Relaxed crystal structures

LiReO4 (P42/nmc), relaxed in r2SCAN:
{"group": "P4_2/nmc", "origin": 1, "cell": {"a": 10.308, "c": 6.667}, "sites": [["Li", "8g", 0, 0.2254, 0.1277], ["Re", "8g", 0, 0.2672, 0.6327], ["O", "8g", 0, 0.1674, 0.8428], ["O", "8g", 0, 0.1798, 0.4119], ["O", "16h", 0.137, 0.3629, 0.637]]}

LiReO4 (I41/acd), relaxed in r2SCAN:
{"group": "I4_1/acd", "origin": 1, "cell": {"a": 14.119, "c": 6.778}, "sites": [["Li", "16f", 0.148, 0.148, 0.25], ["Re", "16f", 0.1181, 0.1181, 0.75], ["O", "32g", 0.1568, 0.1769, 0.5403], ["O", "32g", 0.9987, 0.1392, 0.7767]]}

LiReO4 (I41cd), relaxed in r2SCAN:
{"group": "I4_1cd", "cell": {"a": 14.062, "c": 6.659}, "sites": [["Li", "16b", 0.1327, 0.1554, 0], ["Re", "16b", 0.1137, 0.3772, 0.7567], ["O", "16b", 0.0117, 0.1627, 0.5438], ["O", "16b", 0.0075, 0.3888, 0.2379], ["O", "16b", 0.1393, 0.3042, 0.9607], ["O", "16b", 0.1721, 0.1551, 0.285]]}
